Relaxed crystal structures

Th3Ge2 (P4/mbm), relaxed in PBE:
{"group": "P4/mbm", "cell": {"a": 7.996, "c": 4.16}, "sites": [["Th", "2a", 0, 0, 0], ["Th", "4h", 0.1774, 0.6774, 0.5], ["Ge", "4g", 0.3792, 0.8792, 0]]}

Ac2Pt2Pb (P4/mbm), relaxed in PBE:
{"group": "P4/mbm", "cell": {"a": 8.265, "c": 4.075}, "sites": [["Pb", "2a", 0, 0, 0], ["Ac", "4h", 0.1737, 0.6737, 0.5], ["Pt", "4g", 0.3744, 0.8744, 0]]}

Ac2Pt2Sn (P4/mbm), relaxed in PBE:
{"group": "P4/mbm", "cell": {"a": 8.133, "c": 4.114}, "sites": [["Sn", "2a", 0, 0, 0], ["Ac", "4h", 0.1745, 0.6745, 0.5], ["Pt", "4g", 0.372, 0.872, 0]]}

Ba3As2 (P4/mbm), relaxed in PBE:
{"group": "P4/mbm", "cell": {"a": 9.095, "c": 4.392}, "sites": [["Ba", "2a", 0, 0, 0], ["Ba", "4h", 0.1341, 0.6341, 0.5], ["As", "4g", 0.3303, 0.8303, 0]]}

Ac2Pt2Bi (P4/mbm), relaxed in PBE:
{"group": "P4/mbm", "cell": {"a": 8.221, "c": 4.142}, "sites": [["Bi", "2a", 0, 0, 0], ["Ac", "4h", 0.176, 0.676, 0.5], ["Pt", "4g", 0.3771, 0.8771, 0]]}
